Relaxed point defects in CaBaTe2 (P63/mmc)

Each is one defect in a periodic cell, named by the atoms that it adds and removes. Nearby atoms may have rearranged, and its site needn't be the most stable one. Unless it was free, the lattice is the bulk crystal's, which may come from another functional.

One Te vacancy (Ba14Ca14Te27, charge +2), relaxed in r2SCAN+rVV10:
55
Lattice="-9.3063 -8.0595 0 -11.6329 4.0298 0 0 0 -15.8192" pbc="T T T"
Ca -13.959 0.002 -15.814
Te -13.907 -5.351 -14.057
Te -11.614 -1.393 -14.058
Te -6.988 -1.401 -14.057
Te -16.342 -1.333 -14.058
Te -2.292 -1.294 -14.059
Te -9.35 2.723 -14.057
Ba -6.979 1.343 -11.883
Ba -13.949 -2.672 -11.843
Ba -4.649 -2.703 -11.843
Ba -11.652 1.35 -11.842
Ba -11.765 -6.787 -11.743
Ba -18.476 -2.766 -11.739
Ba -9.306 -2.529 -11.739
Te -9.301 -5.371 -9.896
Te -14.004 -5.362 -9.65
Te -9.296 2.64 -9.651
Te -2.343 -1.368 -9.63
Te -16.253 -1.342 -9.627
Te -11.652 -1.317 -9.628
Te -6.946 -1.312 -9.65
Ca -16.302 -4.042 -7.872
Ca -11.653 -4.017 -7.918
Ca -6.958 -4.017 -7.92
Ca -13.961 0.001 -7.853
Ca -9.289 -0.008 -7.873
Ca -4.656 0.021 -7.872
Ca -11.634 4.008 -7.92
Te -11.607 -6.682 -6.182
Te -18.655 -2.678 -6.183
Te -9.292 -2.724 -6.181
Te -13.978 -2.708 -6.145
Te -4.665 -2.657 -6.148
Te -11.605 1.341 -6.148
Te -6.98 1.344 -6.126
Ba -13.952 -5.397 -3.955
Ba -9.306 -5.373 -3.961
Ba -11.625 -1.397 -4.014
Ba -16.337 -1.324 -4.015
Ba -7.004 -1.338 -3.955
Ba -2.284 -1.31 -4.015
Ba -9.29 2.704 -3.956
Te -14.063 -2.635 -1.814
Te -4.558 -2.625 -1.815
Te -11.625 1.231 -1.814
Te -11.572 -6.683 -1.683
Te -9.309 -2.757 -1.68
Te -18.674 -2.65 -1.682
Te -6.981 1.343 -1.73
Ca -11.853 -3.901 -0.163
Ca -6.76 -3.904 -0.164
Ca -11.635 3.779 -0.163
Ca -16.316 -4.029 0
Ca -9.292 -0.024 0.001
Ca -4.641 0.027 -0.001

One Te vacancy (Ba14Ca14Te27, charge +1, atomic moments summing to 0.2 μB), relaxed in r2SCAN+rVV10:
55
Lattice="-9.3063 -8.0595 0 -11.6329 4.0298 0 0 0 -15.8192" pbc="T T T"
Ca -16.299 -4.031 -15.817
Ca -13.96 0.004 -15.817
Ca -9.297 -0.012 -15.816
Te -13.93 -5.365 -14.062
Te -11.628 -1.368 -14.062
Te -6.982 -1.371 -14.059
Te -16.316 -1.335 -14.06
Te -2.308 -1.318 -14.06
Te -9.32 2.706 -14.059
Ba -13.965 -2.68 -11.854
Ba -4.648 -2.687 -11.851
Ba -11.637 1.341 -11.852
Ba -6.979 1.343 -11.867
Ba -11.636 -6.714 -11.843
Ba -18.61 -2.688 -11.84
Ba -9.307 -2.682 -11.841
Te -13.963 -5.377 -9.675
Te -9.307 -5.372 -9.722
Te -16.288 -1.349 -9.664
Te -11.632 -1.343 -9.667
Te -6.981 -1.34 -9.674
Te -2.328 -1.34 -9.665
Te -9.304 2.682 -9.674
Ca -16.291 -4.037 -7.903
Ca -11.644 -4.023 -7.912
Ca -6.971 -4.024 -7.912
Ca -13.961 0.001 -7.898
Ca -9.3 -0.001 -7.904
Ca -4.657 0.007 -7.903
Ca -11.633 4.021 -7.912
Te -11.626 -6.701 -6.163
Te -18.628 -2.683 -6.161
Te -9.301 -2.7 -6.161
Te -13.97 -2.694 -6.149
Te -4.657 -2.671 -6.149
Te -11.621 1.341 -6.149
Te -6.981 1.343 -6.142
Ba -13.954 -5.386 -3.956
Ba -9.307 -5.375 -3.959
Ba -11.629 -1.366 -3.981
Ba -16.308 -1.337 -3.982
Ba -6.994 -1.34 -3.958
Ba -2.308 -1.325 -3.982
Ba -9.297 2.698 -3.956
Te -14.002 -2.667 -1.776
Te -4.619 -2.66 -1.779
Te -11.627 1.303 -1.775
Te -11.593 -6.697 -1.703
Te -18.65 -2.66 -1.704
Te -9.309 -2.729 -1.705
Te -6.981 1.343 -1.748
Ca -11.743 -3.965 -0.067
Ca -6.871 -3.963 -0.067
Ca -11.63 3.907 -0.064
Ca -4.648 0.015 0.001

One Ba vacancy (Ba13Ca14Te28, charge -2), relaxed in r2SCAN+rVV10:
55
Lattice="-9.3063 -8.0595 0 -11.6329 4.0298 0 0 0 -15.8192" pbc="T T T"
Te -13.96 -5.364 -14.05
Te -2.314 -1.354 -14.058
Te -16.278 -1.334 -14.056
Te -11.643 -1.349 -14.056
Te -6.966 -1.347 -14.051
Te -9.311 2.676 -14.051
Te -9.303 -5.376 -14.048
Ba -11.632 -6.727 -11.867
Ba -18.603 -2.684 -11.868
Ba -13.961 -2.68 -11.868
Ba -9.311 -2.682 -11.868
Ba -4.643 -2.686 -11.868
Ba -11.634 1.336 -11.868
Ba -6.977 1.341 -11.868
Te -13.961 -5.364 -9.684
Te -9.304 -5.376 -9.688
Te -2.317 -1.354 -9.678
Te -16.279 -1.336 -9.68
Te -11.643 -1.348 -9.68
Te -6.966 -1.347 -9.684
Te -9.309 2.676 -9.683
Ca -9.301 -8.03 -7.855
Ca -16.298 -4.031 -7.888
Ca -11.606 -4.048 -7.856
Ca -7.001 -4.046 -7.857
Ca -13.958 -0.002 -7.898
Ca -9.299 -0.014 -7.89
Ca -4.645 0.012 -7.89
Te -11.652 -6.731 -6.2
Te -18.586 -2.696 -6.198
Te -9.304 -2.662 -6.204
Te -13.963 -2.677 -6.147
Te -4.639 -2.686 -6.146
Te -11.639 1.331 -6.148
Te -6.981 1.341 -6.126
Ba -13.86 -5.389 -3.958
Ba -16.374 -1.359 -3.958
Ba -11.572 -1.425 -3.958
Ba -7.037 -1.431 -3.959
Ba -2.285 -1.258 -3.958
Ba -9.346 2.779 -3.959
Te -13.964 -2.682 -1.769
Te -4.64 -2.687 -1.769
Te -11.636 1.329 -1.769
Te -6.98 1.338 -1.791
Te -11.651 -6.734 -1.719
Te -18.583 -2.698 -1.718
Te -9.304 -2.663 -1.715
Ca -9.3 -8.031 -0.063
Ca -11.604 -4.049 -0.062
Ca -7.004 -4.046 -0.06
Ca -16.298 -4.033 -0.027
Ca -13.957 -0.003 -0.02
Ca -9.298 -0.016 -0.025
Ca -4.644 0.012 -0.026

One Ca vacancy (Ba14Ca13Te28, charge -2), relaxed in r2SCAN+rVV10:
55
Lattice="-9.3063 -8.0595 0 -11.6329 4.0298 0 0 0 -15.8192" pbc="T T T"
Ca -7 -4.078 -15.818
Te -13.953 -5.358 -14.064
Te -16.27 -1.352 -14.067
Te -11.648 -1.346 -14.068
Te -6.98 -1.343 -14.084
Te -9.3 -5.291 -14.028
Te -2.4 -1.377 -14.028
Te -9.232 2.641 -14.029
Ba -11.594 -6.728 -11.953
Ba -18.64 -2.71 -11.957
Ba -11.64 1.384 -11.959
Ba -13.959 -2.685 -11.881
Ba -9.304 -2.65 -11.878
Ba -4.684 -2.7 -11.875
Ba -6.945 1.325 -11.875
Te -13.93 -5.372 -9.672
Te -9.293 -5.377 -9.673
Te -16.294 -1.365 -9.674
Te -11.644 -1.323 -9.675
Te -2.325 -1.334 -9.673
Te -9.312 2.679 -9.674
Te -6.979 -1.344 -9.628
Ca -6.975 -4.051 -7.904
Ca -20.937 -4.029 -7.911
Ca -16.302 -4.043 -7.92
Ca -11.608 -4.037 -7.918
Ca -13.96 0.023 -7.92
Ca -9.326 0.009 -7.903
Ca -4.634 0.014 -7.903
Te -11.623 -6.708 -6.15
Te -18.608 -2.695 -6.15
Te -13.957 -2.685 -6.195
Te -9.29 -2.706 -6.147
Te -4.641 -2.663 -6.149
Te -11.643 1.347 -6.149
Te -7.005 1.344 -6.15
Ba -13.988 -5.353 -3.949
Ba -9.295 -5.413 -3.866
Ba -11.631 -1.378 -3.947
Ba -16.253 -1.329 -3.948
Ba -6.977 -1.343 -3.942
Ba -2.296 -1.318 -3.867
Ba -9.341 2.699 -3.87
Te -11.703 -6.669 -1.796
Te -18.537 -2.652 -1.794
Te -9.289 -2.682 -1.757
Te -4.666 -2.677 -1.758
Te -11.637 1.263 -1.795
Te -6.981 1.328 -1.759
Te -13.955 -2.684 -1.742
Ca -11.601 -4.072 -0.004
Ca -16.333 -4.034 -0.006
Ca -9.336 0.044 0
Ca -4.602 0.006 0.001
Ca -13.937 0.05 -0.006

One interstitial Te atom (Ba14Ca14Te29, charge -2), relaxed in r2SCAN+rVV10:
57
Lattice="-9.3063 -8.0595 0 -11.6329 4.0298 0 0 0 -15.8192" pbc="T T T"
Ca -9.306 -8.054 -15.571
Te -9.301 -4.972 -14.2
Te -2.68 -1.514 -14.19
Te -8.957 2.476 -14.204
Te -13.96 -5.316 -14.132
Te -16.224 -1.361 -14.141
Te -11.684 -1.371 -14.123
Te -6.977 -1.346 -14.055
Te -20.903 -4.037 -12.569
Ba -13.962 -2.697 -11.873
Ba -4.693 -2.733 -11.871
Ba -9.335 -2.622 -11.874
Ba -6.926 1.338 -11.873
Ba -11.845 -6.619 -11.842
Ba -18.416 -2.48 -11.835
Ba -11.688 1.087 -11.817
Te -6.979 -1.347 -9.652
Te -9.231 2.644 -9.653
Te -14.021 -5.32 -9.565
Te -9.307 -5.274 -9.647
Te -11.647 -1.438 -9.561
Te -2.418 -1.388 -9.643
Te -16.192 -1.316 -9.56
Ca -9.303 -8.058 -8.065
Ca -11.62 -4.065 -7.87
Ca -16.325 -4.031 -7.88
Ca -6.994 -4.017 -7.905
Ca -13.94 0.026 -7.866
Ca -9.288 0.014 -7.914
Ca -4.66 -0.014 -7.904
Te -11.606 -6.751 -6.163
Te -18.658 -2.688 -6.164
Te -11.617 1.387 -6.165
Te -13.962 -2.687 -6.12
Te -9.311 -2.68 -6.138
Te -4.654 -2.686 -6.135
Te -6.981 1.347 -6.136
Ba -13.923 -5.394 -3.97
Ba -16.326 -1.361 -3.967
Ba -11.632 -1.297 -3.971
Ba -6.981 -1.342 -3.989
Ba -9.311 -5.38 -3.937
Ba -2.313 -1.34 -3.936
Ba -9.316 2.7 -3.937
Te -9.306 -2.652 -1.85
Te -6.956 1.327 -1.854
Te -11.615 -6.729 -1.751
Te -13.96 -2.68 -1.836
Te -4.68 -2.695 -1.849
Te -18.64 -2.692 -1.742
Te -11.627 1.372 -1.744
Ca -16.254 -4.046 -0.06
Ca -11.639 -3.99 -0.059
Ca -13.985 -0.005 -0.056
Ca -6.958 -3.97 -0.036
Ca -9.272 -0.048 -0.027
Ca -4.717 0.004 -0.033

One interstitial Te atom (Ba14Ca14Te29, charge -1, atomic moments summing to 0.5 μB), relaxed in r2SCAN+rVV10:
57
Lattice="-9.3063 -8.0595 0 -11.6329 4.0298 0 0 0 -15.8192" pbc="T T T"
Ca -7.027 -4.073 -15.776
Ca -14.089 -0.034 -15.813
Ca -16.349 -4.114 -15.745
Te -2.582 -1.415 -14.164
Te -13.955 -5.388 -14.051
Te -9.544 -4.869 -14.136
Te -11.759 -1.301 -14.093
Te -8.824 2.043 -14.052
Te -6.954 -1.459 -14.035
Te -16.339 -1.43 -13.995
Te -20.164 -3.835 -13.482
Ba -11.492 -6.73 -11.996
Ba -11.63 1.396 -11.965
Ba -13.932 -2.701 -11.853
Ba -4.636 -2.724 -11.856
Ba -9.345 -2.53 -11.835
Ba -6.771 1.228 -11.722
Ba -18.415 -2.439 -11.375
Te -2.301 -1.302 -9.686
Te -13.848 -5.353 -9.628
Te -9.334 -5.264 -9.593
Te -6.94 -1.407 -9.59
Te -11.631 -1.27 -9.637
Te -9.231 2.673 -9.646
Te -16.056 -1.239 -9.47
Ca -9.301 -8.039 -7.937
Ca -16.222 -4.046 -7.892
Ca -11.634 -3.961 -7.883
Ca -9.296 0.008 -7.912
Ca -4.615 0.005 -7.911
Ca -6.964 -4.011 -7.831
Ca -13.848 0.112 -7.847
Te -11.646 -6.704 -6.159
Te -18.608 -2.707 -6.157
Te -6.994 1.332 -6.173
Te -9.318 -2.669 -6.132
Te -4.643 -2.662 -6.128
Te -13.968 -2.631 -6.126
Te -11.593 1.392 -6.116
Ba -9.334 -5.41 -3.988
Ba -14.049 -5.346 -4.017
Ba -7.003 -1.348 -3.959
Ba -2.372 -1.344 -3.955
Ba -11.67 -1.352 -3.947
Ba -16.374 -1.329 -3.944
Ba -9.324 2.681 -3.92
Te -11.832 -6.641 -1.857
Te -9.35 -2.767 -1.847
Te -14.103 -2.682 -1.796
Te -4.733 -2.707 -1.778
Te -11.69 1.278 -1.768
Te -7.027 1.307 -1.811
Te -18.707 -2.739 -1.714
Ca -0.36 -0.015 -0.299
Ca -11.821 -3.94 -0.056
Ca -9.334 -0.244 -0.068
Ca -4.794 -0.005 0.002

One interstitial Ca atom (Ba14Ca15Te28, charge +2), relaxed in r2SCAN+rVV10:
57
Lattice="-9.3063 -8.0595 0 -11.6329 4.0298 0 0 0 -15.8192" pbc="T T T"
Ca -18.611 -2.682 -14.762
Te -11.635 -1.341 -14.061
Te -13.887 -5.404 -14.023
Te -9.379 -5.325 -14.037
Te -2.39 -1.386 -14.026
Te -16.206 -1.3 -14.034
Te -6.992 -1.263 -14.023
Te -9.303 2.603 -14.035
Ba -11.631 -6.747 -11.792
Ba -13.92 -2.701 -11.82
Ba -4.682 -2.668 -11.792
Ba -9.314 -2.644 -11.82
Ba -11.666 1.321 -11.822
Ba -6.952 1.36 -11.79
Ba -18.613 -2.685 -11.422
Te -11.634 -1.342 -9.653
Te -13.952 -5.37 -9.647
Te -9.35 -5.331 -9.603
Te -2.324 -1.351 -9.647
Te -16.226 -1.327 -9.602
Te -6.988 -1.344 -9.646
Te -9.318 2.629 -9.604
Ca -16.267 -4.054 -7.866
Ca -11.67 -4.003 -7.889
Ca -6.968 -4.003 -7.864
Ca -13.92 0.02 -7.888
Ca -9.31 -0.044 -7.89
Ca -4.653 0 -7.911
Ca -0.029 -0.002 -7.866
Te -11.65 -6.697 -6.173
Te -13.978 -2.672 -6.162
Te -9.311 -2.706 -6.16
Te -4.63 -2.679 -6.173
Te -6.986 1.319 -6.173
Te -11.613 1.353 -6.163
Te -18.614 -2.687 -6.146
Ba -13.982 -5.377 -4.024
Ba -9.34 -5.375 -4.004
Ba -6.965 -1.362 -4.025
Ba -16.273 -1.316 -4.005
Ba -11.636 -1.343 -4.034
Ba -2.319 -1.323 -4.024
Ba -9.288 2.656 -4.006
Te -11.696 -6.681 -1.798
Te -18.616 -2.691 -1.816
Te -13.931 -2.665 -1.814
Te -9.346 -2.667 -1.815
Te -4.593 -2.654 -1.798
Te -11.632 1.303 -1.815
Te -6.982 1.273 -1.8
Ca -15.953 -4.241 -0.139
Ca -6.97 -3.629 -0.14
Ca -0.347 -0.185 -0.142
Ca -11.658 -3.986 -0.037
Ca -13.913 -0.001 -0.037
Ca -9.332 -0.039 -0.037
Ca -4.655 0.001 -0.003

Te in place of one Ba atom (Ba13Ca14Te29, charge +2), relaxed in r2SCAN+rVV10:
56
Lattice="-9.3063 -8.0595 0 -11.6329 4.0298 0 0 0 -15.8192" pbc="T T T"
Ca -16.219 -4.065 -15.792
Ca -11.627 -4.013 -15.804
Ca -6.969 -4.031 -15.807
Ca -4.716 -0.048 -15.786
Ca -9.305 0.06 -15.802
Ca -11.633 4.022 -15.801
Te -13.923 -5.412 -14.089
Te -9.299 -5.374 -14.076
Te -16.287 -1.369 -14.093
Te -7.024 -1.353 -14.082
Te -11.607 -1.333 -14.088
Te -2.341 -1.327 -14.093
Te -9.286 2.72 -14.085
Ba -11.605 -6.725 -11.867
Ba -18.611 -2.662 -11.867
Ba -13.942 -2.695 -11.871
Ba -9.324 -2.703 -11.866
Ba -4.662 -2.696 -11.869
Ba -6.973 1.344 -11.867
Ba -11.631 1.363 -11.868
Te -13.928 -5.402 -9.651
Te -9.301 -5.374 -9.662
Te -11.611 -1.332 -9.652
Te -7.013 -1.349 -9.658
Te -9.285 2.726 -9.655
Te -16.283 -1.367 -9.647
Te -2.34 -1.329 -9.647
Ca -16.224 -4.06 -7.943
Ca -11.628 -4.015 -7.934
Ca -6.97 -4.03 -7.932
Ca -13.954 0 -7.911
Ca -4.707 -0.038 -7.949
Ca -9.305 0.061 -7.944
Ca -11.631 4.019 -7.938
Te -13.999 -2.686 -6.162
Te -4.629 -2.649 -6.163
Te -11.604 1.311 -6.163
Te -6.967 1.343 -6.153
Te -11.405 -6.593 -6.002
Te -9.307 -2.928 -6.011
Te -18.829 -2.568 -6.008
Te -9.317 -5.403 -3.952
Ba -13.952 -5.343 -3.963
Ba -11.667 -1.383 -3.961
Ba -6.958 -1.368 -3.964
Ba -2.267 -1.363 -3.962
Ba -16.302 -1.294 -3.964
Ba -9.325 2.667 -3.962
Te -11.408 -6.586 -1.923
Te -9.304 -2.923 -1.904
Te -18.834 -2.564 -1.921
Te -14.001 -2.687 -1.76
Te -4.63 -2.653 -1.761
Te -11.606 1.312 -1.756
Te -6.967 1.34 -1.771
Ca -13.955 -0.001 -0.006

Te in place of one Ba atom (Ba13Ca14Te29, charge -2), relaxed in r2SCAN+rVV10:
56
Lattice="-9.3063 -8.0595 0 -11.6329 4.0298 0 0 0 -15.8192" pbc="T T T"
Ca -11.68 -4.108 -15.806
Ca -6.938 -4.109 -15.798
Ca -9.288 0.102 -15.771
Te -2.321 -1.382 -14.066
Te -13.993 -5.397 -14.041
Te -9.315 -5.426 -14.018
Te -16.241 -1.359 -14.044
Te -6.948 -1.357 -14.029
Te -11.65 -1.332 -14.035
Te -9.316 2.71 -14.031
Ba -11.651 -6.777 -11.874
Ba -18.595 -2.683 -11.872
Ba -13.937 -2.714 -11.879
Ba -9.315 -2.71 -11.867
Ba -4.633 -2.696 -11.867
Ba -11.649 1.339 -11.865
Ba -6.998 1.314 -11.88
Te -14.007 -5.413 -9.708
Te -9.318 -5.445 -9.733
Te -16.229 -1.372 -9.699
Te -6.958 -1.361 -9.704
Te -2.327 -1.387 -9.669
Te -11.653 -1.343 -9.697
Te -9.31 2.703 -9.709
Ca -11.72 -4.139 -7.951
Ca -6.91 -4.139 -7.953
Ca -9.289 0.116 -7.957
Ca -9.316 -8.047 -7.872
Ca -16.287 -4.051 -7.886
Ca -13.944 -0.018 -7.885
Ca -4.668 -0.033 -7.895
Te -9.318 -2.687 -6.686
Te -11.674 -6.776 -6.232
Te -18.587 -2.737 -6.229
Te -13.959 -2.686 -6.141
Te -4.663 -2.706 -6.149
Te -11.618 1.326 -6.148
Te -6.98 1.332 -6.117
Ba -13.796 -5.38 -3.958
Te -9.314 -3.879 -4.048
Ba -16.434 -1.36 -3.959
Ba -2.294 -1.282 -3.958
Ba -9.339 2.788 -3.952
Ba -11.536 -1.422 -3.95
Ba -7.087 -1.433 -3.943
Te -13.96 -2.683 -1.775
Te -4.654 -2.701 -1.765
Te -11.62 1.331 -1.762
Te -6.971 1.344 -1.791
Te -11.661 -6.763 -1.7
Te -18.594 -2.721 -1.694
Te -9.307 -2.637 -1.284
Ca -9.315 -8.038 -0.049
Ca -16.292 -4.038 -0.031
Ca -13.945 -0.013 -0.027
Ca -4.652 -0.018 -0.022

Te in place of one Ba atom (Ba13Ca14Te29, charge -4), relaxed in r2SCAN+rVV10:
56
Lattice="-9.3063 -8.0595 0 -11.6329 4.0298 0 0 0 -15.8192" pbc="T T T"
Ca -16.165 -4.086 -15.748
Ca -4.779 -0.025 -15.725
Te -9.285 -5.413 -14.112
Te -2.312 -1.313 -14.085
Te -9.317 2.714 -14.077
Te -13.94 -5.362 -13.957
Te -7.042 -1.365 -13.994
Te -16.242 -1.303 -14.015
Te -11.644 -1.322 -14.031
Ba -11.575 -6.751 -11.873
Ba -18.598 -2.687 -11.871
Ba -13.957 -2.651 -11.869
Ba -9.35 -2.748 -11.871
Ba -4.617 -2.646 -11.869
Ba -11.632 1.401 -11.867
Ba -7.024 1.368 -11.86
Te -13.92 -5.36 -9.775
Te -7.047 -1.372 -9.735
Te -16.243 -1.308 -9.725
Te -11.641 -1.328 -9.708
Te -2.313 -1.316 -9.657
Te -9.282 -5.412 -9.631
Te -9.319 2.718 -9.646
Ca -16.156 -4.087 -7.99
Ca -4.78 -0.032 -8.011
Ca -11.608 -4.016 -7.888
Ca -6.956 -4.034 -7.885
Ca -13.956 0.05 -7.919
Ca -9.338 0.009 -7.901
Ca -9.293 -7.731 -7.17
Te -12.08 -6.64 -6.351
Te -18.144 -2.622 -6.315
Te -9.276 -2.673 -6.219
Te -13.888 -2.628 -6.185
Te -4.665 -2.632 -6.197
Te -11.651 1.285 -6.164
Te -7.035 1.316 -6.177
Te -9.313 -6.974 -3.971
Ba -14.025 -5.311 -3.968
Ba -11.523 -1.426 -3.957
Ba -7.036 -1.414 -3.958
Ba -16.209 -1.237 -3.963
Ba -2.316 -1.185 -3.964
Ba -9.324 2.833 -3.962
Te -11.649 1.29 -1.753
Te -9.278 -2.671 -1.693
Te -13.899 -2.631 -1.738
Te -4.666 -2.631 -1.724
Te -7.033 1.319 -1.75
Te -12.08 -6.635 -1.581
Te -18.156 -2.618 -1.608
Ca -9.306 -7.718 -0.781
Ca -11.617 -4.012 -0.026
Ca -6.955 -4.028 -0.029
Ca -9.332 0.016 -0.011
Ca -13.956 0.052 0.001

Te in place of one Ba atom (Ba13Ca14Te29, charge -1, atomic moments summing to 0.6 μB), relaxed in r2SCAN+rVV10:
56
Lattice="-9.3063 -8.0595 0 -11.6329 4.0298 0 0 0 -15.8192" pbc="T T T"
Ca -11.709 -4.123 -15.81
Ca -6.907 -4.122 -15.804
Ca -9.289 0.143 -15.792
Te -11.612 -1.35 -14.078
Te -6.988 -1.366 -14.073
Te -2.322 -1.375 -14.064
Te -13.999 -5.403 -14.038
Te -9.312 -5.389 -14.047
Te -16.232 -1.357 -14.04
Te -9.321 2.716 -14.031
Ba -11.631 -6.756 -11.872
Ba -18.6 -2.662 -11.872
Ba -13.92 -2.706 -11.875
Ba -9.312 -2.701 -11.871
Ba -4.652 -2.687 -11.871
Ba -11.646 1.324 -11.87
Ba -7.012 1.31 -11.876
Te -14.003 -5.409 -9.707
Te -9.313 -5.393 -9.698
Te -16.228 -1.362 -9.703
Te -11.615 -1.356 -9.659
Te -6.991 -1.364 -9.67
Te -2.323 -1.379 -9.676
Te -9.321 2.717 -9.712
Ca -9.29 0.149 -7.951
Ca -9.318 -8.04 -7.877
Ca -11.721 -4.133 -7.937
Ca -6.898 -4.131 -7.943
Ca -16.295 -4.041 -7.892
Ca -13.946 -0.014 -7.894
Ca -4.654 -0.023 -7.895
Te -9.31 -2.664 -6.479
Te -11.654 -6.758 -6.215
Te -18.601 -2.719 -6.219
Te -11.627 1.318 -6.15
Te -13.963 -2.687 -6.144
Te -4.657 -2.703 -6.148
Te -6.977 1.329 -6.12
Ba -13.817 -5.385 -3.961
Te -9.328 -4.12 -3.989
Ba -16.421 -1.364 -3.961
Ba -11.592 -1.425 -3.96
Ba -7.036 -1.435 -3.959
Ba -2.29 -1.277 -3.962
Ba -9.343 2.78 -3.96
Te -13.964 -2.687 -1.776
Te -4.652 -2.699 -1.771
Te -11.628 1.319 -1.773
Te -6.972 1.332 -1.801
Te -11.649 -6.755 -1.712
Te -18.6 -2.715 -1.703
Te -9.308 -2.648 -1.452
Ca -9.317 -8.039 -0.046
Ca -16.295 -4.037 -0.028
Ca -13.945 -0.011 -0.024
Ca -4.649 -0.016 -0.025

Te in place of one Ba atom (Ba13Ca14Te29, charge -3, atomic moments summing to 0.6 μB), relaxed in r2SCAN+rVV10:
56
Lattice="-9.3063 -8.0595 0 -11.6329 4.0298 0 0 0 -15.8192" pbc="T T T"
Ca -16.135 -4.078 -15.755
Ca -4.675 -0.003 -15.802
Te -9.276 -5.375 -14.07
Te -11.632 -1.321 -14.051
Te -2.275 -1.303 -14.088
Te -9.311 2.713 -14.073
Te -13.892 -5.371 -14.004
Te -16.224 -1.292 -14.005
Te -6.974 -1.333 -14.026
Ba -18.597 -2.668 -11.865
Ba -13.959 -2.653 -11.862
Ba -9.334 -2.697 -11.894
Ba -4.609 -2.64 -11.868
Ba -11.633 1.383 -11.867
Ba -7.021 1.38 -11.875
Ba -11.599 -6.731 -11.85
Te -13.992 -5.344 -9.753
Te -9.306 -5.367 -9.669
Te -7.052 -1.357 -9.742
Te -16.282 -1.308 -9.684
Te -11.652 -1.325 -9.702
Te -2.317 -1.324 -9.654
Te -9.352 2.726 -9.652
Ca -4.826 -0.029 -7.998
Ca -16.253 -4.056 -7.933
Ca -11.646 -4.005 -7.892
Ca -7.007 -4.013 -7.877
Ca -13.972 0.029 -7.903
Ca -9.338 0.014 -7.895
Ca -9.373 -7.906 -7.589
Te -12.033 -6.683 -6.426
Te -18.414 -2.647 -6.254
Te -9.314 -2.655 -6.222
Te -4.673 -2.66 -6.18
Te -13.967 -2.641 -6.159
Te -11.65 1.299 -6.161
Te -7.056 1.356 -6.137
Te -9.286 -6.761 -3.994
Ba -13.927 -5.35 -3.977
Ba -11.548 -1.426 -3.959
Ba -7.036 -1.409 -3.971
Ba -2.257 -1.17 -4.024
Ba -16.307 -1.293 -3.934
Ba -9.371 2.845 -3.897
Te -13.901 -2.656 -1.752
Te -4.62 -2.632 -1.763
Te -11.636 1.3 -1.756
Te -6.964 1.336 -1.766
Te -11.789 -6.671 -1.654
Te -9.265 -2.654 -1.706
Te -18.234 -2.659 -1.517
Ca -9.228 -7.925 -0.292
Ca -11.571 -4.003 -0.046
Ca -6.941 -4.007 -0.031
Ca -13.946 0.033 -0.012
Ca -9.293 0.007 -0.023

Te in place of one Ca atom (Ba14Ca13Te29, charge +2), relaxed in r2SCAN+rVV10:
56
Lattice="-9.3063 -8.0595 0 -11.6329 4.0298 0 0 0 -15.8192" pbc="T T T"
Ca -16.239 -4.025 -15.818
Te -9.313 -5.487 -14.144
Te -13.969 -5.382 -14.06
Te -16.289 -1.326 -14.059
Te -11.612 -1.339 -14.06
Te -2.218 -1.279 -14.147
Te -9.408 2.751 -14.147
Te -6.972 -1.342 -14.038
Ba -13.958 -2.683 -11.854
Ba -11.655 -6.702 -11.818
Ba -18.594 -2.671 -11.818
Ba -9.311 -2.698 -11.837
Ba -4.635 -2.682 -11.837
Ba -11.63 1.326 -11.817
Ba -6.988 1.357 -11.838
Te -13.971 -5.37 -9.664
Te -9.308 -5.373 -9.683
Te -16.278 -1.334 -9.663
Te -11.626 -1.348 -9.664
Te -6.978 -1.343 -9.685
Te -2.323 -1.342 -9.682
Te -9.305 2.689 -9.682
Ca -16.28 -4.025 -7.911
Ca -11.638 -4.025 -7.912
Ca -6.979 -4.024 -7.914
Ca -13.959 -0.003 -7.91
Ca -9.3 -0.001 -7.913
Ca -4.656 -0.001 -7.914
Ca 0 0.001 -7.911
Te -9.311 -2.677 -6.163
Te -4.66 -2.692 -6.163
Te -6.965 1.345 -6.164
Te -11.633 -6.715 -6.141
Te -18.615 -2.686 -6.143
Te -13.96 -2.684 -6.139
Te -11.63 1.345 -6.142
Ba -13.948 -5.384 -3.987
Ba -9.306 -5.352 -4.009
Ba -2.342 -1.356 -4.008
Ba -16.302 -1.344 -3.989
Ba -11.626 -1.331 -3.988
Ba -6.98 -1.344 -3.972
Ba -9.283 2.676 -4.009
Te -13.966 -2.685 -1.788
Te -9.324 -2.689 -1.764
Te -4.648 -2.7 -1.766
Te -6.967 1.354 -1.765
Te -11.528 -6.777 -1.68
Te -18.717 -2.747 -1.677
Te -11.624 1.461 -1.682
Te -9.308 -8.056 -0.003
Ca -11.663 -3.987 0.001
Ca -6.96 -3.985 -0.004
Ca -13.977 -0.041 -0.001
Ca -9.276 -0.038 -0.007
Ca -4.699 -0.002 -0.006
